Relaxed structures from a DFT study of a free-standing (10-10) film of 6 cation layers cut from wurtzite (P63mc) GaN; 2×1 cell, with 1 NH3 taken up on each face per 33 Å² cell

They can include metastable forms, forms that only their symmetry keeps from distorting, and reference structures, such as a clean host or a free molecule. Many lattices were held, and may come from another functional. Learned potentials proposed many of the starting structures, and made any amorphous part.

A film (24 Ga, 6 H and 26 N atoms), relaxed in r2SCAN+rVV10:
56
Lattice="6.3693 0 0 0 5.1883 0 0 0 33.4" pbc="T T F"
H 0.791 4.61 7.01
H 5.542 4.611 7.013
N 6.352 4.37 7.575
H 6.354 2.358 8.467
Ga 6.355 5.18 9.277
N 6.355 1.932 9.404
N 3.17 1.957 9.375
Ga 3.171 0.152 9.658
Ga 1.608 2.599 10.232
Ga 4.732 2.599 10.233
N 1.558 4.547 10.262
N 4.782 4.547 10.262
Ga 1.562 0.018 12.125
Ga 4.782 0.018 12.125
N 1.572 1.968 12.108
N 4.774 1.968 12.108
Ga 3.173 2.6 13.013
Ga 6.358 2.6 13.025
N 3.172 4.56 13.014
N 6.357 4.554 13.036
Ga 3.176 0.012 14.859
Ga 6.361 0.014 14.874
N 3.176 1.966 14.86
N 6.361 1.965 14.868
Ga 1.585 2.605 15.779
Ga 4.768 2.605 15.779
N 1.586 4.559 15.78
N 4.767 4.559 15.78
Ga 1.584 0.011 17.619
Ga 4.77 0.012 17.619
N 1.583 1.965 17.619
N 4.771 1.965 17.619
Ga 3.177 2.608 18.524
Ga 6.362 2.607 18.539
N 3.177 4.559 18.53
N 6.362 4.561 18.538
Ga 3.176 0.006 20.373
Ga 6.361 0.006 20.384
N 3.176 1.96 20.362
N 6.36 1.966 20.383
Ga 1.601 2.613 21.272
Ga 4.75 2.613 21.273
N 1.593 4.562 21.29
N 4.76 4.562 21.29
N 1.602 1.953 23.135
N 4.747 1.952 23.136
Ga 1.551 0.005 23.165
Ga 4.797 0.005 23.165
Ga 6.359 2.746 23.741
N 3.174 4.526 23.993
N 6.359 4.551 24.022
Ga 3.174 2.585 24.121
H 3.173 4.952 24.93
N 3.173 1.775 25.823
H 2.369 2.023 26.39
H 3.987 2.007 26.384

A film (24 Ga, 6 H and 26 N atoms), relaxed in r2SCAN+rVV10:
56
Lattice="6.3693 0 0 0 5.1883 0 0 0 33.4" pbc="T T F"
H 0.79 4.588 7.022
H 5.541 4.598 7.021
N 6.349 4.351 7.585
H 6.35 2.337 8.478
Ga 6.353 5.158 9.288
N 3.169 1.935 9.388
N 6.352 1.911 9.416
Ga 3.17 0.129 9.669
Ga 1.607 2.577 10.243
Ga 4.73 2.577 10.246
N 1.557 4.526 10.273
N 4.782 4.526 10.276
Ga 1.559 0.001 12.135
Ga 4.779 0.002 12.139
N 1.568 1.95 12.117
N 4.771 1.951 12.123
Ga 3.167 2.583 13.025
Ga 6.357 2.583 13.037
N 3.167 4.543 13.026
N 6.355 4.538 13.049
Ga 6.358 0.001 14.886
N 3.165 1.952 14.871
N 6.36 1.952 14.881
Ga 3.167 5.187 14.87
Ga 1.58 2.592 15.803
Ga 4.761 2.594 15.779
N 1.58 4.547 15.801
N 4.76 4.546 15.784
Ga 4.761 0.001 17.62
N 4.761 1.951 17.61
Ga 1.579 5.188 17.643
N 1.578 1.956 17.651
Ga 3.19 2.597 18.546
Ga 6.334 2.594 18.544
N 3.179 4.549 18.548
N 6.345 4.547 18.548
N 6.31 1.948 20.384
N 3.213 1.953 20.383
Ga 3.188 5.188 20.391
Ga 6.335 5.179 20.391
Ga 1.577 2.592 21.197
N 1.584 4.534 21.255
Ga 4.763 2.598 21.384
N 4.754 4.555 21.357
N 1.573 1.912 22.966
Ga 1.514 5.172 23.098
Ga 4.838 5.175 23.237
N 4.766 1.952 23.343
Ga 3.035 2.574 24.024
Ga 0.136 2.682 24.038
N 3.153 4.518 24.01
N 0.026 4.55 24.083
H 3.102 4.827 24.981
N 1.662 2.284 25.539
H 1.57 1.316 25.847
H 1.683 2.859 26.379

A film (24 Ga, 6 H and 26 N atoms), relaxed in r2SCAN+rVV10:
56
Lattice="6.3693 0 0 0 5.1883 0 0 0 33.4" pbc="T T F"
H 0.809 4.593 7.012
H 5.56 4.61 7.007
N 6.364 4.362 7.574
H 6.363 2.349 8.465
Ga 6.367 5.171 9.276
N 3.184 1.949 9.372
N 6.366 1.924 9.403
Ga 3.184 0.143 9.655
Ga 1.621 2.591 10.228
Ga 4.744 2.591 10.233
N 1.571 4.539 10.258
N 4.795 4.539 10.263
Ga 1.572 0.013 12.121
Ga 4.792 0.013 12.126
N 1.581 1.962 12.102
N 4.784 1.962 12.11
Ga 0.001 2.595 13.023
Ga 3.179 2.595 13.01
N 0 4.55 13.035
N 3.18 4.554 13.013
Ga 0.002 0.01 14.873
Ga 3.179 0.008 14.856
N 0.005 1.961 14.866
N 3.176 1.961 14.856
Ga 1.592 2.599 15.792
Ga 4.773 2.601 15.761
N 1.593 4.555 15.789
N 4.772 4.553 15.767
Ga 1.591 0.006 17.632
Ga 4.773 0.008 17.602
N 1.59 1.963 17.641
N 4.773 1.957 17.588
Ga 3.208 2.6 18.533
Ga 6.34 2.601 18.531
N 3.195 4.554 18.535
N 6.354 4.554 18.533
Ga 3.205 0.008 20.373
Ga 6.342 0.008 20.371
N 3.238 1.96 20.369
N 6.309 1.96 20.367
Ga 1.588 2.598 21.166
N 1.588 4.539 21.223
Ga 4.774 2.597 21.414
N 4.774 4.561 21.363
N 1.588 1.921 22.903
Ga 1.588 0.014 23.035
Ga 4.773 0.021 23.206
N 4.773 1.97 23.379
N 0.029 4.518 24.003
N 3.147 4.518 24.003
Ga 0.203 2.55 24.136
Ga 2.973 2.55 24.135
H 0.16 4.898 24.944
H 3.016 4.898 24.944
N 1.588 2.115 25.444
H 1.588 2.479 26.393
